Relaxed structures: P-3m1 HfS2(0001) on F-43m BeSe(110)

10 cells of HfS2(0001) on 6 of BeSe(110), with [1-100] along [1-1-2]; the film is strained by +0.4% and −1.6% in the plane and +0.6% along its normal. The learned potential PET-MAD placed the film on the substrate, for up to three pairs of terminations. DFT then relaxed up to 6 Å on each side of the interface, with the rest of the substrate held and the rest of the film rigid, and the same atoms of each slab alone.

The interface (60 Be, 40 Hf, 80 S and 60 Se atoms), relaxed in r2SCAN+rVV10:
240
Lattice="3.6455 5.1555 0 -14.582 10.311 0 0 0 53.76" pbc="T T F"
Se 0.002 1.208 6.653
Se -7.289 6.363 6.653
Se -3.643 6.363 6.653
Se 0.002 6.363 6.653
Se -10.934 11.519 6.653
Se -7.289 11.519 6.653
Be -1.821 2.209 7.2
Be -9.112 7.365 7.2
Be -5.466 7.365 7.2
Be -1.821 7.365 7.2
Be -12.757 12.52 7.2
Be -9.112 12.52 7.2
Be 0.003 0.011 8.531
Be -7.288 5.167 8.531
Be -3.643 5.167 8.531
Be 0.003 5.167 8.531
Be -10.934 10.322 8.531
Be -7.288 10.322 8.531
Se -5.467 3.871 8.593
Se -1.821 3.871 8.593
Se 1.824 3.871 8.593
Se -12.758 9.027 8.593
Se -9.112 9.027 8.593
Se -5.467 9.027 8.593
Se 0.001 1.28 10.4
Be -1.821 2.573 10.422
Se -7.29 6.436 10.4
Se -3.645 6.436 10.4
Se 0.001 6.436 10.4
Be -9.112 7.729 10.422
Be -5.467 7.729 10.422
Be -1.821 7.729 10.422
Se -10.936 11.591 10.4
Se -7.29 11.591 10.4
Be -12.758 12.884 10.422
Be -9.112 12.884 10.422
Be 0 0 12.221
Se -5.468 3.867 12.221
Se -1.823 3.867 12.221
Se 1.823 3.867 12.221
Be -7.291 5.155 12.221
Be -3.646 5.155 12.221
Be 0 5.155 12.221
Se -12.759 9.022 12.221
Se -9.114 9.022 12.221
Se -5.468 9.022 12.221
Be -10.937 10.311 12.221
Be -7.291 10.311 12.221
Se 0 1.289 14.044
Be -1.823 2.578 14.044
Be 1.823 2.578 14.044
Se -7.291 6.444 14.044
Se -3.646 6.444 14.044
Se 0 6.444 14.044
Be -9.114 7.733 14.044
Be -5.468 7.733 14.044
Be -1.823 7.733 14.044
Se -10.937 11.6 14.044
Se -7.291 11.6 14.044
Be -9.114 12.889 14.044
Be 0 0 15.867
Se -5.468 3.867 15.867
Se -1.823 3.867 15.867
Se 1.823 3.867 15.867
Be -7.291 5.155 15.867
Be -3.646 5.155 15.867
Be 0 5.155 15.867
Se -12.759 9.022 15.867
Se -9.114 9.022 15.867
Se -5.468 9.022 15.867
Be -10.937 10.311 15.867
Be -7.291 10.311 15.867
Se 0 1.289 17.69
Be -1.823 2.578 17.69
Be 1.823 2.578 17.69
Se -7.291 6.444 17.69
Se -3.646 6.444 17.69
Se 0 6.444 17.69
Be -9.114 7.733 17.69
Be -5.468 7.733 17.69
Be -1.823 7.733 17.69
Se -10.937 11.6 17.69
Se -7.291 11.6 17.69
Be -9.114 12.889 17.69
Se -1.825 3.857 19.515
Se 1.821 3.855 19.517
Be -0.002 5.15 19.492
Be -3.647 5.151 19.493
Be 3.642 5.152 19.493
Se -9.115 9.011 19.517
Se -5.468 9.015 19.512
Se -1.824 9.012 19.515
Be -10.939 10.306 19.492
Be -7.292 10.306 19.492
Be -3.645 10.308 19.492
Se -9.117 14.168 19.51
Se -0.007 1.297 21.325
Se -3.648 6.45 21.325
Se -0.004 6.448 21.323
Se -7.288 6.455 21.323
Se -10.943 11.604 21.324
Se -7.294 11.606 21.323
Be -1.83 2.586 21.383
Be 1.816 2.586 21.389
Be -9.115 7.739 21.386
Be -5.465 7.745 21.377
Be -1.823 7.738 21.381
Be -9.121 12.893 21.369
Be -3.65 4.812 22.738
Be -0.01 4.81 22.733
Be -10.937 9.961 22.73
Be -7.295 9.966 22.732
Be -3.635 9.97 22.729
Be -10.952 15.127 22.736
Se -5.461 8.96 23.24
Se -9.125 14.102 23.23
Se -1.832 3.79 23.254
Se 1.811 3.794 23.258
Se -9.115 8.94 23.261
Se -1.822 8.938 23.252
S -3.58 2.656 26.45
S -3.233 6.274 26.448
S -0.634 0.582 26.481
S -0.278 4.199 26.472
S -6.533 4.734 26.505
S -11.935 12.432 26.53
S -9.431 6.779 26.559
S -6.17 8.33 26.556
S -12.313 8.829 26.588
S -9.052 10.39 26.578
Hf -1.509 2.491 27.904
Hf 1.778 4.037 27.939
Hf -4.432 4.547 27.903
Hf -1.146 6.099 27.893
Hf -4.072 8.156 27.943
Hf -7.351 6.611 27.999
Hf -10.258 8.675 28.03
Hf -6.98 10.22 28.019
Hf -13.166 10.743 27.983
Hf -9.89 12.289 28.026
S -2.356 4.392 29.345
S 0.542 2.346 29.387
S 0.919 5.95 29.357
S -5.247 6.426 29.394
S -1.98 7.987 29.359
S -4.893 10.035 29.435
S -10.764 14.206 29.428
S -8.185 8.499 29.465
S -11.116 10.584 29.461
S -7.822 12.115 29.474
S -0.646 0.618 32.419
S -3.563 2.68 32.419
S -0.282 4.227 32.419
S -6.479 4.742 32.419
S -3.198 6.289 32.419
S -9.395 6.804 32.419
S -6.114 8.351 32.419
S -12.312 8.867 32.419
S -9.031 10.413 32.419
S -11.947 12.475 32.419
Hf -1.491 2.517 33.864
Hf 1.79 4.064 33.864
Hf -4.407 4.58 33.864
Hf -1.126 6.126 33.864
Hf -7.324 6.642 33.864
Hf -4.043 8.188 33.864
Hf -10.24 8.704 33.864
Hf -6.959 10.251 33.864
Hf -13.157 10.766 33.864
Hf -9.876 12.313 33.864
S 0.578 2.354 35.309
S -2.339 4.416 35.309
S 0.942 5.963 35.309
S -5.255 6.478 35.309
S -1.974 8.025 35.309
S -8.171 8.54 35.309
S -4.891 10.087 35.309
S -11.088 10.603 35.309
S -7.807 12.149 35.309
S -10.723 14.211 35.309
S -0.646 0.618 38.339
S -3.563 2.68 38.339
S -0.282 4.227 38.339
S -6.479 4.742 38.339
S -3.198 6.289 38.339
S -9.395 6.804 38.339
S -6.114 8.351 38.339
S -12.312 8.867 38.339
S -9.031 10.413 38.339
S -11.947 12.475 38.339
Hf -1.491 2.517 39.784
Hf 1.79 4.064 39.784
Hf -4.407 4.58 39.784
Hf -1.126 6.126 39.784
Hf -7.324 6.642 39.784
Hf -4.043 8.188 39.784
Hf -10.24 8.704 39.784
Hf -6.959 10.251 39.784
Hf -13.157 10.766 39.784
Hf -9.876 12.313 39.784
S 0.578 2.354 41.229
S -2.339 4.416 41.229
S 0.942 5.963 41.229
S -5.255 6.478 41.229
S -1.974 8.025 41.229
S -8.171 8.54 41.229
S -4.891 10.087 41.229
S -11.088 10.603 41.229
S -7.807 12.149 41.229
S -10.723 14.211 41.229
S -0.628 0.647 44.24
S -3.545 2.709 44.24
S -0.264 4.256 44.24
S -6.461 4.771 44.24
S -3.18 6.318 44.24
S -9.378 6.833 44.24
S -6.097 8.38 44.24
S -12.294 8.896 44.24
S -9.013 10.442 44.24
S -11.93 12.504 44.24
Hf -1.475 2.541 45.685
Hf 1.806 4.087 45.685
Hf -4.391 4.603 45.685
Hf -1.111 6.149 45.685
Hf -7.308 6.665 45.685
Hf -4.027 8.212 45.685
Hf -10.224 8.727 45.685
Hf -6.943 10.274 45.685
Hf -13.141 10.789 45.685
Hf -9.86 12.336 45.685
S 0.598 2.383 47.13
S -2.319 4.446 47.13
S 0.962 5.992 47.13
S -5.235 6.508 47.13
S -1.954 8.054 47.13
S -8.151 8.57 47.13
S -4.87 10.117 47.13
S -11.068 10.632 47.13
S -7.787 12.179 47.13
S -10.703 14.241 47.13

The strained slab of P-3m1 HfS2(0001) alone (40 Hf and 80 S atoms), relaxed in r2SCAN+rVV10:
120
Lattice="3.6455 5.1555 0 -14.582 10.311 0 0 0 33.6" pbc="T T F"
S -0.674 0.579 6.502
S -3.591 2.642 6.503
S -0.31 4.189 6.503
S -6.506 4.703 6.502
S -3.225 6.25 6.503
S -9.423 6.766 6.502
S -6.142 8.312 6.501
S -12.339 8.828 6.501
S -9.059 10.373 6.501
S -11.975 12.437 6.501
Hf -1.515 2.475 7.947
Hf 1.766 4.023 7.949
Hf -7.349 6.599 7.948
Hf -4.068 8.147 7.948
Hf -10.264 8.663 7.95
Hf -6.984 10.209 7.948
Hf -13.181 10.725 7.947
Hf -9.9 12.271 7.946
Hf -4.431 4.537 7.95
Hf -1.153 6.084 7.951
S 0.553 2.314 9.392
S -2.363 4.377 9.394
S 0.919 5.924 9.392
S -5.281 6.44 9.392
S -1.999 7.987 9.393
S -8.196 8.502 9.392
S -4.915 10.049 9.392
S -11.113 10.565 9.391
S -7.832 12.11 9.392
S -10.748 14.173 9.391
S -0.649 0.619 12.388
S -3.565 2.681 12.388
S -0.284 4.227 12.388
S -6.482 4.743 12.388
S -3.201 6.29 12.388
S -9.398 6.805 12.388
S -6.117 8.352 12.388
S -12.314 8.867 12.388
S -9.034 10.414 12.388
S -11.95 12.476 12.388
Hf -1.494 2.518 13.833
Hf 1.787 4.065 13.833
Hf -4.41 4.58 13.833
Hf -1.129 6.127 13.833
Hf -7.327 6.643 13.833
Hf -4.046 8.189 13.833
Hf -10.243 8.705 13.833
Hf -6.962 10.252 13.833
Hf -13.159 10.767 13.833
Hf -9.878 12.314 13.833
S 0.575 2.355 15.278
S -2.341 4.417 15.278
S 0.939 5.963 15.278
S -5.258 6.479 15.278
S -1.977 8.026 15.278
S -8.174 8.541 15.278
S -4.893 10.088 15.278
S -11.091 10.603 15.278
S -7.81 12.15 15.278
S -10.726 14.212 15.278
S -0.649 0.619 18.308
S -3.565 2.681 18.308
S -0.284 4.227 18.308
S -6.482 4.743 18.308
S -3.201 6.29 18.308
S -9.398 6.805 18.308
S -6.117 8.352 18.308
S -12.314 8.867 18.308
S -9.034 10.414 18.308
S -11.95 12.476 18.308
Hf -1.494 2.518 19.753
Hf 1.787 4.065 19.753
Hf -4.41 4.58 19.753
Hf -1.129 6.127 19.753
Hf -7.327 6.643 19.753
Hf -4.046 8.189 19.753
Hf -10.243 8.705 19.753
Hf -6.962 10.252 19.753
Hf -13.159 10.767 19.753
Hf -9.878 12.314 19.753
S 0.575 2.355 21.198
S -2.341 4.417 21.198
S 0.939 5.963 21.198
S -5.258 6.479 21.198
S -1.977 8.026 21.198
S -8.174 8.541 21.198
S -4.893 10.088 21.198
S -11.091 10.603 21.198
S -7.81 12.15 21.198
S -10.726 14.212 21.198
S -0.631 0.647 24.209
S -3.548 2.71 24.209
S -0.267 4.256 24.209
S -6.464 4.772 24.209
S -3.183 6.319 24.209
S -9.38 6.834 24.209
S -6.099 8.381 24.209
S -12.297 8.896 24.209
S -9.016 10.443 24.209
S -11.932 12.505 24.209
Hf -1.478 2.541 25.654
Hf 1.803 4.088 25.654
Hf -4.394 4.604 25.654
Hf -1.113 6.15 25.654
Hf -7.311 6.666 25.654
Hf -4.03 8.212 25.654
Hf -10.227 8.728 25.654
Hf -6.946 10.275 25.654
Hf -13.143 10.79 25.654
Hf -9.863 12.337 25.654
S 0.595 2.384 27.099
S -2.321 4.446 27.099
S 0.96 5.993 27.099
S -5.238 6.508 27.099
S -1.957 8.055 27.099
S -8.154 8.571 27.099
S -4.873 10.117 27.099
S -11.07 10.633 27.099
S -7.79 12.18 27.099
S -10.706 14.242 27.099
